Relaxed point defects in Bi4GeSe7 (P-3m1)

Each is one defect in a periodic cell, named by the atoms that it adds and removes. Nearby atoms may have rearranged, and its site needn't be the most stable one. Unless it was free, the lattice is the bulk crystal's, which may come from another functional.

One Bi vacancy (Bi27Ge7Se49), relaxed in r2SCAN+D4:
83
Lattice="-8.2492 -7.144 0 -2.0623 10.716 0 -4.1246 0 -22.9833" pbc="T T T"
Ge -8.259 -0.072 -22.771
Ge -10.161 -3.599 -22.745
Ge -11.956 -0.365 -22.368
Se -5.708 7.992 -21.843
Se -6.414 1.15 -21.502
Se -8.202 4.735 -21.473
Se -12.307 4.883 -21.458
Se -8.289 -2.386 -21.379
Se -10.257 1.045 -21.416
Se -12.193 -2.464 -21.249
Bi -5.99 -1.165 -19.312
Bi -12.369 2.376 -19.29
Bi -8.053 2.394 -19.331
Bi -6.147 5.835 -19.348
Bi -10.389 5.952 -19.308
Bi -10.212 -1.377 -19.223
Se -4.039 0.019 -17.918
Se -6.113 3.537 -17.911
Se -8.184 7.141 -17.87
Se -10.262 -3.656 -17.797
Se -12.354 -0.027 -17.814
Se -7.984 -0.017 -17.835
Se -10.338 3.542 -17.818
Se -10.315 -5.936 -15.004
Se -8.231 -2.357 -15.003
Se -10.295 1.204 -15.015
Se -6.166 1.219 -15.001
Se -8.256 4.787 -15.011
Se -4.121 4.781 -15.016
Se -6.188 8.355 -15.008
Bi -10.303 -1.174 -13.45
Bi -12.376 2.399 -13.451
Bi -6.184 5.98 -13.454
Bi -8.245 -4.746 -13.446
Bi -6.185 -1.171 -13.442
Bi -8.24 2.408 -13.449
Bi -4.118 2.405 -13.442
Se -10.31 -3.541 -11.489
Se -6.191 -3.548 -11.493
Se -8.253 0.024 -11.504
Se -4.107 0.023 -11.499
Se -10.311 3.595 -11.506
Se -6.19 3.599 -11.501
Se -4.127 7.158 -11.507
Bi -8.251 -2.358 -9.553
Bi -10.318 1.215 -9.563
Bi -6.191 1.215 -9.567
Bi -2.063 1.216 -9.555
Bi -8.254 4.784 -9.557
Bi -4.129 4.785 -9.555
Bi -6.188 8.358 -9.558
Se -8.246 -4.734 -7.987
Se -10.327 -1.159 -7.988
Se -6.185 -1.158 -8.004
Se -8.258 2.395 -8.003
Se -4.131 2.399 -7.995
Se -6.197 5.976 -7.992
Se -4.128 9.552 -7.997
Se -6.219 -3.436 -5.16
Se -8.32 0.004 -5.158
Se -6.287 3.526 -5.191
Se -10.349 3.569 -5.157
Se -2.133 3.608 -5.167
Se -4.213 0.014 -5.113
Se -4.293 7.251 -5.072
Bi -8.339 -2.374 -3.653
Bi -4.199 -2.311 -3.597
Bi -6.321 1.252 -3.633
Bi -8.319 4.748 -3.612
Bi -10.411 1.239 -3.53
Bi -2.096 1.213 -3.532
Bi -4.174 4.722 -3.502
Se -8.299 -4.825 -1.651
Se -4.123 2.39 -1.653
Se -8.314 2.579 -1.683
Se -2.233 5.878 -1.71
Se -1.994 -1.124 -1.637
Se -6.188 5.946 -1.555
Se -6.712 -0.976 -1.398
Ge -8.262 -7.052 -0.323
Ge -2.335 3.373 -0.051
Ge -6.415 3.831 -0.038
Ge -3.887 6.887 -0.047

As in place of one Se atom (AsBi28Ge7Se48, charge +1), relaxed in r2SCAN+rVV10:
84
Lattice="8.227 7.1248 0 10.2838 -3.5624 0 2.0568 3.5624 -22.8265" pbc="T T T"
Ge 10.348 3.492 -22.804
Ge 10.459 10.603 -22.824
Ge 16.334 7.101 -22.74
Se 10.332 1.139 -21.306
Se 4.174 4.691 -21.312
Se 8.302 4.696 -21.307
Se 12.383 4.677 -21.303
Se 16.499 4.721 -21.297
Se 14.501 8.222 -21.32
Se 10.36 8.256 -21.315
Bi 4.16 2.315 -19.266
Bi 8.315 2.302 -19.326
Bi 12.388 2.308 -19.343
Bi 6.236 5.874 -19.306
Bi 10.354 5.872 -19.307
Bi 14.475 5.855 -19.31
Bi 18.566 5.866 -19.348
Se 12.403 -0.082 -17.753
Se 14.46 3.479 -17.757
Se 16.528 7.047 -17.758
Se 8.288 7.06 -17.756
Se 6.229 3.493 -17.747
Se 10.35 3.485 -17.75
Se 12.398 7.061 -17.735
Se 6.083 1.29 -14.877
Se 10.161 1.29 -14.863
Se 14.271 1.313 -14.873
Se 8.129 4.835 -14.878
Se 12.23 4.84 -14.872
Se 16.377 4.847 -14.877
Se 10.18 8.422 -14.875
Bi 3.97 2.443 -13.287
Bi 8.158 2.45 -13.349
Bi 12.257 2.494 -13.272
Bi 10.195 5.996 -13.296
Bi 14.308 6.045 -13.283
Bi 18.423 6.017 -13.272
Bi 6.03 6.058 -13.33
Se 8.111 0.062 -11.378
Se 12.247 0.099 -11.363
Se 10.17 3.646 -11.351
Se 14.297 3.635 -11.369
Se 8.137 7.193 -11.354
Se 12.244 7.211 -11.404
Se 5.97 3.71 -11.218
Bi 1.973 1.305 -9.488
Bi 16.369 4.834 -9.465
Bi 6.08 1.188 -9.444
Bi 14.418 1.221 -9.402
Bi 8.186 4.835 -9.417
Bi 10.191 1.322 -9.226
Bi 12.197 4.771 -9.246
Se 4.054 2.414 -7.864
Se 16.397 2.428 -7.85
Se 10.202 -1.165 -7.848
Se 8.069 2.425 -7.82
Se 14.334 5.975 -7.82
Se 10.19 6.07 -7.822
As 12.068 2.518 -7.449
Se 10.713 3.344 -5.578
Se 12.414 -0.102 -5.117
Se 4.178 -0.004 -5.133
Se 8.283 -0.013 -5.131
Se 6.179 3.565 -5.13
Se 14.531 3.556 -5.121
Se 8.257 7.122 -5.114
Bi 12.474 4.688 -3.652
Bi 10.385 1.107 -3.628
Bi 8.179 4.745 -3.566
Bi 2.113 1.096 -3.51
Bi 6.215 1.141 -3.54
Bi 14.424 1.134 -3.531
Bi 16.529 4.755 -3.515
Se 16.697 2.242 -1.736
Se 6.174 -1.222 -1.636
Se 10.367 -1.154 -1.61
Se 4.18 2.336 -1.575
Se 8.294 2.34 -1.58
Se 12.394 2.349 -1.587
Se 10.356 5.884 -1.56
Ge 4.137 -0.038 -0.065
Ge 10.29 3.467 -0.06
Ge 12.398 -0.03 -0.02
Ge 6.305 3.415 -0.013

As in place of one Se atom (AsBi28Ge7Se48, charge +3), relaxed in r2SCAN+rVV10:
84
Lattice="8.227 7.1248 0 10.2838 -3.5624 0 2.0568 3.5624 -22.8265" pbc="T T T"
Ge 10.263 3.581 -22.822
Ge 14.521 3.569 -22.79
Ge 16.324 7.154 -22.798
Ge 10.221 10.617 -22.788
Se 10.274 1.087 -21.368
Se 4.103 4.693 -21.344
Se 8.222 4.696 -21.334
Se 12.323 4.666 -21.341
Se 16.404 4.684 -21.34
Se 14.42 8.238 -21.338
Se 10.276 8.258 -21.345
Bi 4.107 2.316 -19.304
Bi 8.223 2.312 -19.309
Bi 12.333 2.324 -19.343
Bi 6.161 5.878 -19.321
Bi 10.293 5.877 -19.313
Bi 14.399 5.875 -19.319
Bi 18.533 5.87 -19.31
Se 12.338 -0.082 -17.76
Se 6.171 3.479 -17.761
Se 10.288 3.488 -17.768
Se 14.385 3.473 -17.775
Se 8.224 7.045 -17.766
Se 16.458 7.046 -17.769
Se 12.336 7.062 -17.757
Se 6.201 1.257 -14.899
Se 10.293 1.289 -14.888
Se 14.389 1.258 -14.877
Se 8.264 4.837 -14.877
Se 12.373 4.845 -14.877
Se 16.453 4.818 -14.904
Se 10.29 8.368 -14.897
Bi 8.302 2.468 -13.37
Bi 14.368 5.997 -13.354
Bi 4.11 2.383 -13.328
Bi 12.382 2.437 -13.279
Bi 6.136 6.045 -13.32
Bi 10.296 5.985 -13.259
Bi 18.549 5.974 -13.344
Se 12.355 0.042 -11.412
Se 10.29 3.626 -11.351
Se 14.413 3.632 -11.352
Se 8.222 7.186 -11.363
Se 12.384 7.15 -11.336
Se 8.348 0.116 -11.246
Se 6.079 3.672 -11.244
Bi 10.194 1.153 -9.503
Bi 14.522 1.186 -9.532
Bi 2.084 1.257 -9.476
Bi 6.141 1.202 -9.382
Bi 16.466 4.743 -9.412
Bi 8.308 4.789 -9.43
Bi 12.341 4.763 -9.015
Se 10.294 -1.165 -7.879
Se 4.119 2.426 -7.86
Se 8.262 2.381 -7.875
Se 6.191 5.92 -7.877
Se 14.456 6.012 -7.758
Se 10.251 6.068 -7.78
As 12.277 2.793 -6.772
Se 14.163 3.44 -5.392
Se 10.45 3.511 -5.332
Se 12.307 -0.104 -5.137
Se 4.116 -0.001 -5.126
Se 8.245 0.024 -5.146
Se 6.144 3.571 -5.146
Se 8.188 7.151 -5.122
Bi 14.307 1.104 -3.609
Bi 6.167 1.192 -3.583
Bi 10.305 1.156 -3.579
Bi 2.069 1.107 -3.548
Bi 8.066 4.831 -3.501
Bi 16.531 4.859 -3.5
Bi 12.335 4.796 -3.446
Se 10.155 -1.246 -1.718
Se 16.522 2.293 -1.705
Se 6.139 -1.22 -1.632
Se 8.232 2.347 -1.597
Se 12.329 2.343 -1.623
Se 4.112 2.354 -1.614
Se 10.306 5.855 -1.633
Ge 10.255 3.476 -0.068
Ge 4.085 0.009 -0.012
Ge 6.226 3.454 -0.047

As in place of one Se atom (AsBi28Ge7Se48, charge +2, atomic moments summing to 0.7 μB), relaxed in r2SCAN+rVV10:
84
Lattice="8.227 7.1248 0 10.2838 -3.5624 0 2.0568 3.5624 -22.8265" pbc="T T T"
Ge 10.345 3.508 -22.811
Ge 16.338 7.102 -22.757
Ge 10.429 10.608 -22.821
Se 10.338 1.144 -21.328
Se 4.165 4.686 -21.321
Se 8.312 4.699 -21.331
Se 12.384 4.673 -21.319
Se 16.494 4.712 -21.318
Se 14.496 8.226 -21.336
Se 10.362 8.275 -21.337
Bi 12.388 2.309 -19.354
Bi 18.574 5.872 -19.355
Bi 4.162 2.319 -19.277
Bi 8.306 2.309 -19.329
Bi 6.24 5.875 -19.311
Bi 10.352 5.874 -19.315
Bi 14.473 5.86 -19.314
Se 12.397 -0.082 -17.757
Se 10.347 3.498 -17.759
Se 14.464 3.475 -17.766
Se 8.288 7.066 -17.761
Se 16.53 7.051 -17.766
Se 6.23 3.493 -17.748
Se 12.4 7.056 -17.745
Se 6.088 1.289 -14.864
Se 10.17 1.294 -14.861
Se 14.274 1.296 -14.862
Se 8.138 4.838 -14.867
Se 12.25 4.843 -14.859
Se 16.366 4.85 -14.867
Se 10.185 8.414 -14.87
Bi 3.972 2.444 -13.292
Bi 8.174 2.447 -13.333
Bi 12.253 2.489 -13.261
Bi 10.196 5.99 -13.277
Bi 14.307 6.047 -13.271
Bi 18.429 6.014 -13.278
Bi 6.042 6.056 -13.328
Se 12.245 7.184 -11.356
Se 8.151 0.081 -11.334
Se 12.245 0.093 -11.347
Se 10.186 3.647 -11.338
Se 14.301 3.632 -11.335
Se 8.128 7.188 -11.343
Se 5.982 3.692 -11.212
Bi 1.991 1.303 -9.473
Bi 6.084 1.183 -9.422
Bi 14.439 1.212 -9.444
Bi 8.205 4.831 -9.412
Bi 16.377 4.812 -9.448
Bi 10.194 1.291 -9.194
Bi 12.223 4.772 -9.198
Se 4.059 2.419 -7.865
Se 16.404 2.418 -7.856
Se 10.207 -1.165 -7.83
Se 8.074 2.407 -7.819
Se 14.339 5.971 -7.8
Se 10.194 6.078 -7.816
As 12.028 2.533 -7.34
Se 10.647 3.381 -5.531
Se 12.403 -0.088 -5.124
Se 4.163 -0.003 -5.128
Se 8.268 -0.014 -5.129
Se 6.174 3.57 -5.134
Se 14.501 3.553 -5.131
Se 8.248 7.129 -5.117
Bi 10.358 1.098 -3.597
Bi 12.463 4.704 -3.619
Bi 8.154 4.751 -3.551
Bi 2.095 1.098 -3.514
Bi 14.41 1.139 -3.544
Bi 6.199 1.155 -3.545
Bi 16.509 4.758 -3.526
Se 16.675 2.258 -1.726
Se 6.176 -1.22 -1.639
Se 10.346 -1.162 -1.627
Se 4.176 2.339 -1.582
Se 8.296 2.35 -1.59
Se 12.388 2.345 -1.593
Se 10.352 5.891 -1.565
Ge 4.129 -0.032 -0.068
Ge 10.29 3.473 -0.071
Ge 12.408 -0.027 -0.022
Ge 6.271 3.432 -0.022

As in place of one Se atom (AsBi64Ge16Se111, charge -1), relaxed in r2SCAN+rVV10:
192
Lattice="16.454 0 0 8.227 14.2496 0 0 0 22.8265" pbc="T T T"
Se 2.053 1.187 1.542
Se 6.167 1.186 1.543
Se 10.281 1.187 1.543
Se 14.394 1.187 1.541
Se 4.109 4.748 1.541
Se 8.224 4.748 1.543
Se 12.339 4.749 1.541
Se 16.45 4.749 1.542
Se 6.165 8.313 1.543
Se 10.282 8.313 1.543
Se 14.394 8.312 1.543
Se 18.507 8.311 1.543
Se 8.224 11.876 1.542
Se 12.337 11.875 1.543
Se 16.451 11.874 1.545
Se 20.564 11.875 1.543
Bi 4.115 2.374 3.515
Bi 8.228 2.375 3.514
Bi 12.341 2.374 3.514
Bi 16.455 2.374 3.515
Bi 6.171 5.937 3.512
Bi 10.285 5.937 3.512
Bi 14.399 5.938 3.516
Bi 18.512 5.937 3.515
Bi 8.228 9.5 3.512
Bi 12.341 9.5 3.515
Bi 16.455 9.501 3.518
Bi 20.568 9.5 3.515
Bi 10.285 13.061 3.515
Bi 14.4 13.061 3.518
Bi 18.51 13.062 3.517
Bi 22.625 13.061 3.515
Se 2.053 3.557 5.083
Se 6.166 3.559 5.082
Se 10.281 3.559 5.082
Se 14.394 3.558 5.083
Se 4.11 7.119 5.082
Se 8.223 7.12 5.079
Se 12.336 7.119 5.082
Se 16.451 7.12 5.085
Se 6.168 10.682 5.082
Se 10.279 10.682 5.082
Se 14.391 10.681 5.084
Se 18.51 10.682 5.084
Se 8.223 14.245 5.083
Se 12.337 14.245 5.085
Se 16.451 14.248 5.084
Se 20.564 14.245 5.084
Se 2.055 1.195 7.912
Se 6.173 1.203 7.897
Se 10.288 1.204 7.896
Se 14.403 1.196 7.912
Se 4.111 4.752 7.916
Se 8.229 4.754 7.896
Se 12.349 4.753 7.915
Se 16.457 4.752 7.911
Se 6.172 8.318 7.896
Se 10.287 8.318 7.897
Se 14.39 8.311 7.896
Se 18.522 8.313 7.897
Se 8.229 11.886 7.915
Se 12.332 11.874 7.896
Se 16.457 11.881 7.892
Se 20.581 11.877 7.896
Bi 4.111 2.366 9.496
Bi 8.229 2.37 9.46
Bi 12.345 2.367 9.496
Bi 16.456 2.379 9.498
Bi 6.17 5.94 9.467
Bi 10.288 5.939 9.468
Bi 14.412 5.944 9.495
Bi 18.501 5.944 9.495
Bi 8.229 9.506 9.468
Bi 12.35 9.507 9.46
Bi 16.456 9.495 9.471
Bi 20.562 9.509 9.46
Bi 10.295 13.075 9.496
Bi 14.391 13.07 9.472
Bi 18.521 13.072 9.474
Bi 22.617 13.076 9.496
Se 0.001 -0.001 11.419
Se 8.226 -0.001 11.409
Se 2.059 3.566 11.417
Se 6.169 3.566 11.414
Se 10.284 3.566 11.415
Se 14.395 3.565 11.418
Se 4.115 7.125 11.413
Se 8.227 7.125 11.407
Se 12.339 7.123 11.415
Se 16.455 7.16 11.384
Se 6.173 10.688 11.415
Se 10.281 10.688 11.415
Se 14.399 10.689 11.41
Se 18.509 10.69 11.409
Se 12.369 14.234 11.385
Se 20.539 14.235 11.387
Bi 6.148 1.184 13.342
Bi 10.3 1.184 13.343
Bi 8.224 4.75 13.348
Bi 6.171 8.309 13.348
Bi 10.279 8.308 13.348
Bi 14.406 8.292 13.342
Bi 18.497 8.295 13.341
Bi 12.33 11.89 13.343
Bi 16.451 11.872 13.342
Bi 20.574 11.89 13.342
Bi 4.105 4.747 13.356
Bi 12.343 4.743 13.357
Bi 8.226 11.879 13.357
Bi 1.972 1.234 13.478
Bi 14.477 1.233 13.477
Bi 16.451 4.655 13.475
Se 4.123 2.388 14.947
Se 8.223 2.366 14.907
Se 12.324 2.385 14.948
Se 6.167 5.934 14.924
Se 10.28 5.933 14.924
Se 14.374 5.934 14.949
Se 18.527 5.938 14.947
Se 8.224 9.495 14.924
Se 12.341 9.496 14.908
Se 16.451 9.494 14.918
Se 20.561 9.497 14.906
Se 10.274 13.04 14.949
Se 22.629 13.039 14.947
Se 14.393 13.059 14.919
Se 18.508 13.058 14.919
As 16.45 2.372 15.104
Se 0.003 0.003 17.729
Se 4.118 0.007 17.73
Se 8.23 0.007 17.73
Se 12.343 0.007 17.731
Se 2.063 3.572 17.727
Se 6.178 3.572 17.732
Se 10.283 3.571 17.732
Se 14.397 3.572 17.727
Se 4.121 7.136 17.731
Se 8.231 7.133 17.732
Se 12.34 7.135 17.732
Se 16.458 7.134 17.73
Se 6.173 10.691 17.731
Se 10.288 10.69 17.731
Se 14.401 10.695 17.729
Se 18.514 10.695 17.729
Bi 2.058 1.19 19.298
Bi 6.171 1.191 19.299
Bi 10.281 1.191 19.299
Bi 14.396 1.19 19.298
Bi 4.115 4.755 19.299
Bi 8.226 4.754 19.302
Bi 12.337 4.755 19.299
Bi 16.453 4.755 19.298
Bi 6.171 8.315 19.302
Bi 10.282 8.315 19.302
Bi 14.395 8.317 19.299
Bi 18.512 8.316 19.298
Bi 8.227 11.874 19.299
Bi 12.34 11.876 19.299
Bi 16.453 11.877 19.299
Bi 20.567 11.876 19.298
Se 4.117 2.379 21.267
Se 8.23 2.378 21.269
Se 12.344 2.379 21.267
Se 16.457 2.38 21.266
Se 6.174 5.943 21.273
Se 10.286 5.942 21.274
Se 14.401 5.942 21.267
Se 18.513 5.942 21.267
Se 8.23 9.504 21.274
Se 12.345 9.506 21.269
Se 16.457 9.505 21.269
Se 20.569 9.505 21.269
Se 10.287 13.067 21.267
Se 14.401 13.066 21.269
Se 18.514 13.066 21.269
Se 22.627 13.067 21.267
Ge 4.113 0.003 22.818
Ge 8.227 0.002 22.82
Ge 12.34 0.003 22.818
Ge 16.454 0.003 22.816
Ge 6.171 3.566 22.819
Ge 10.283 3.566 22.819
Ge 14.398 3.565 22.817
Ge 18.51 3.565 22.816
Ge 4.114 7.128 22.819
Ge 8.227 7.129 22.82
Ge 12.34 7.128 22.819
Ge 16.454 7.128 22.819
Ge 10.283 10.69 22.819
Ge 14.397 10.69 22.82
Ge 18.511 10.69 22.821
Ge 22.624 10.69 22.819

As in place of one Se atom (AsBi64Ge16Se111, atomic moments summing to 0.6 μB), relaxed in r2SCAN+rVV10:
192
Lattice="16.454 0 0 8.227 14.2496 0 0 0 22.8265" pbc="T T T"
Se 2.049 1.183 1.534
Se 6.162 1.184 1.533
Se 10.276 1.184 1.532
Se 14.389 1.182 1.534
Se 4.107 4.745 1.533
Se 8.219 4.748 1.531
Se 12.332 4.745 1.533
Se 16.447 4.745 1.534
Se 6.164 8.306 1.531
Se 10.272 8.305 1.531
Se 14.39 8.307 1.532
Se 18.504 8.306 1.533
Se 8.219 11.869 1.533
Se 12.333 11.87 1.532
Se 16.447 11.87 1.532
Se 20.561 11.869 1.533
Bi 4.109 2.369 3.507
Bi 8.223 2.37 3.507
Bi 12.337 2.37 3.507
Bi 16.45 2.369 3.507
Bi 6.167 5.932 3.507
Bi 10.28 5.931 3.506
Bi 14.394 5.931 3.506
Bi 18.507 5.931 3.507
Bi 8.223 9.495 3.506
Bi 12.336 9.493 3.507
Bi 16.451 9.495 3.509
Bi 20.564 9.494 3.508
Bi 10.28 13.057 3.506
Bi 14.394 13.056 3.508
Bi 18.508 13.057 3.51
Bi 22.621 13.057 3.507
Se 6.162 3.553 5.075
Se 10.275 3.553 5.075
Se 14.389 3.554 5.075
Se 18.503 3.553 5.076
Se 8.219 7.116 5.073
Se 12.333 7.116 5.074
Se 16.446 7.116 5.075
Se 20.559 7.115 5.075
Se 10.276 10.678 5.074
Se 14.387 10.676 5.074
Se 18.504 10.677 5.076
Se 22.616 10.678 5.075
Se 8.22 14.24 5.076
Se 12.332 14.24 5.075
Se 16.446 14.243 5.075
Se 20.56 14.241 5.077
Se 2.057 1.202 7.917
Se 6.172 1.204 7.905
Se 10.29 1.204 7.905
Se 14.405 1.202 7.917
Se 4.112 4.757 7.919
Se 8.231 4.76 7.902
Se 12.35 4.758 7.918
Se 16.458 4.755 7.918
Se 6.173 8.324 7.901
Se 10.291 8.325 7.903
Se 14.4 8.32 7.905
Se 18.518 8.318 7.905
Se 8.231 11.892 7.918
Se 12.342 11.885 7.906
Se 16.462 11.889 7.912
Se 20.576 11.885 7.905
Bi 4.108 2.378 9.501
Bi 8.231 2.378 9.465
Bi 12.352 2.379 9.5
Bi 16.458 2.383 9.505
Bi 6.172 5.947 9.474
Bi 10.291 5.946 9.474
Bi 14.412 5.943 9.501
Bi 18.505 5.943 9.501
Bi 8.231 9.513 9.473
Bi 12.354 9.514 9.465
Bi 16.46 9.496 9.481
Bi 20.565 9.514 9.464
Bi 10.289 13.085 9.501
Bi 14.391 13.082 9.482
Bi 18.529 13.082 9.485
Bi 22.628 13.084 9.5
Se 0.001 0.003 11.424
Se 4.128 -0.001 11.404
Se 8.229 0.008 11.423
Se 12.333 0.002 11.408
Se 2.063 3.571 11.424
Se 6.17 3.574 11.426
Se 10.285 3.573 11.425
Se 14.395 3.571 11.424
Se 4.118 7.127 11.425
Se 8.228 7.131 11.416
Se 12.34 7.127 11.425
Se 16.455 7.147 11.403
Se 6.175 10.693 11.425
Se 10.281 10.693 11.425
Se 14.398 10.693 11.423
Se 18.514 10.694 11.422
Bi 12.344 4.753 13.35
Bi 14.407 8.309 13.35
Bi 8.229 11.884 13.349
Bi 6.161 1.189 13.352
Bi 10.291 1.188 13.354
Bi 4.11 4.755 13.351
Bi 8.227 4.76 13.358
Bi 6.174 8.315 13.357
Bi 10.282 8.315 13.357
Bi 18.502 8.31 13.351
Bi 12.341 11.891 13.35
Bi 16.453 11.879 13.361
Bi 20.567 11.888 13.353
Bi 2.002 1.227 13.493
Bi 14.45 1.223 13.496
Bi 16.455 4.688 13.491
Se 8.225 2.374 14.924
Se 6.167 5.938 14.933
Se 10.287 5.938 14.931
Se 8.227 9.506 14.93
Se 12.345 9.505 14.92
Se 16.454 9.501 14.931
Se 20.563 9.503 14.923
Se 14.397 13.065 14.932
Se 18.509 13.063 14.933
Se 4.125 2.386 14.955
Se 12.328 2.384 14.955
Se 14.384 5.946 14.954
Se 18.522 5.947 14.956
Se 10.283 13.051 14.953
Se 22.625 13.051 14.954
As 16.453 2.378 15.098
Se 4.115 0.002 17.728
Se 8.228 0.004 17.727
Se 12.341 0.004 17.728
Se 16.455 0.01 17.719
Se 6.167 3.566 17.719
Se 10.285 3.566 17.721
Se 14.406 3.563 17.715
Se 18.496 3.56 17.708
Se 8.225 7.127 17.721
Se 12.341 7.127 17.725
Se 16.454 7.131 17.728
Se 20.565 7.127 17.719
Se 10.283 10.692 17.726
Se 14.398 10.691 17.728
Se 18.512 10.691 17.727
Se 22.625 10.692 17.722
Bi 2.054 1.186 19.295
Bi 6.168 1.186 19.295
Bi 10.281 1.186 19.296
Bi 14.394 1.187 19.295
Bi 4.107 4.749 19.282
Bi 8.221 4.748 19.288
Bi 12.335 4.75 19.289
Bi 16.449 4.751 19.295
Bi 6.165 8.312 19.287
Bi 10.279 8.311 19.291
Bi 14.394 8.313 19.296
Bi 18.507 8.313 19.296
Bi 8.222 11.872 19.292
Bi 12.339 11.874 19.296
Bi 16.452 11.875 19.295
Bi 20.565 11.875 19.297
Se 4.114 2.378 21.258
Se 8.227 2.378 21.26
Se 12.341 2.376 21.26
Se 16.454 2.376 21.261
Se 6.166 5.935 21.251
Se 10.284 5.936 21.253
Se 14.396 5.936 21.26
Se 18.512 5.937 21.259
Se 8.226 9.502 21.254
Se 12.337 9.498 21.261
Se 16.454 9.499 21.261
Se 20.57 9.499 21.26
Se 10.282 13.063 21.26
Se 14.397 13.064 21.26
Se 18.512 13.063 21.261
Se 22.625 13.063 21.261
Ge 4.109 -0.001 22.812
Ge 8.223 -0.001 22.813
Ge 6.166 3.559 22.814
Ge 10.28 3.56 22.813
Ge 14.394 3.56 22.813
Ge 18.508 3.56 22.812
Ge 8.222 7.122 22.814
Ge 12.338 7.123 22.813
Ge 16.451 7.121 22.813
Ge 20.562 7.122 22.814
Ge 10.281 10.686 22.813
Ge 14.394 10.685 22.813
Ge 18.507 10.684 22.813
Ge 22.62 10.685 22.813
Ge 20.564 14.248 22.813
Ge 24.677 14.248 22.813

Cd in place of one Bi atom (Bi27CdGe7Se49, charge +1), relaxed in r2SCAN+rVV10:
84
Lattice="8.227 7.1248 0 10.2838 -3.5624 0 2.0568 3.5624 -22.8265" pbc="T T T"
Se 12.344 4.74 -21.351
Se 10.303 1.172 -21.318
Se 16.437 4.717 -21.319
Se 4.091 4.78 -21.334
Se 10.268 8.275 -21.306
Se 8.088 4.788 -21.174
Se 14.559 8.328 -21.193
Cd 12.324 1.926 -19.631
Bi 8.194 2.183 -19.401
Bi 6.257 5.803 -19.396
Bi 4.081 2.404 -19.331
Bi 18.531 5.824 -19.256
Bi 10.415 5.91 -19.344
Bi 14.297 5.878 -19.322
Se 12.34 -0.097 -17.781
Se 6.192 3.492 -17.784
Se 8.262 6.996 -17.752
Se 12.347 7.193 -17.77
Se 11.1 3.601 -17.733
Se 13.525 3.586 -17.73
Se 16.424 7.021 -17.735
Se 6.168 1.233 -14.886
Se 10.286 1.239 -14.901
Se 14.39 1.248 -14.902
Se 8.254 4.779 -14.899
Se 16.42 4.781 -14.909
Se 10.278 8.348 -14.878
Se 12.333 4.859 -14.775
Bi 4.109 2.41 -13.319
Bi 8.226 2.405 -13.314
Bi 12.333 2.408 -13.297
Bi 6.167 5.962 -13.325
Bi 10.255 5.984 -13.259
Bi 14.41 5.986 -13.271
Bi 18.498 5.969 -13.327
Se 12.329 0.023 -11.374
Se 6.17 3.588 -11.368
Se 10.277 3.586 -11.354
Se 14.405 3.585 -11.366
Se 12.34 7.166 -11.351
Se 8.242 0.035 -11.343
Se 8.199 7.167 -11.344
Bi 2.051 1.211 -9.421
Bi 6.174 1.212 -9.422
Bi 10.284 1.207 -9.422
Bi 14.397 1.206 -9.426
Bi 8.221 4.77 -9.425
Bi 12.34 4.771 -9.423
Bi 16.453 4.773 -9.415
Se 4.11 2.384 -7.852
Se 12.343 2.384 -7.854
Se 10.279 5.944 -7.852
Se 10.28 -1.179 -7.841
Se 8.23 2.384 -7.846
Se 6.162 5.939 -7.846
Se 14.385 5.95 -7.847
Se 4.12 0.033 -5.142
Se 8.229 0.031 -5.132
Se 12.347 0.027 -5.141
Se 6.183 3.598 -5.124
Se 10.292 3.613 -5.116
Se 14.387 3.601 -5.131
Se 8.226 7.157 -5.128
Bi 2.064 1.179 -3.586
Bi 6.158 1.193 -3.596
Bi 10.29 1.199 -3.578
Bi 14.384 1.194 -3.59
Bi 16.458 4.758 -3.578
Bi 12.348 4.74 -3.548
Bi 8.238 4.752 -3.543
Se 6.19 -1.158 -1.56
Se 10.243 -1.172 -1.582
Se 4.124 2.386 -1.582
Se 8.277 2.387 -1.573
Se 12.352 2.398 -1.585
Se 16.458 2.38 -1.578
Se 10.293 5.99 -1.589
Ge 8.334 -0.159 -0.093
Ge 4.134 0.031 -0.107
Ge 10.182 3.365 -0.062
Ge 14.397 3.531 -0.076
Ge 8.291 7.033 -0.082
Ge 12.403 -0.001 -0.01
Ge 6.104 3.644 -0.018
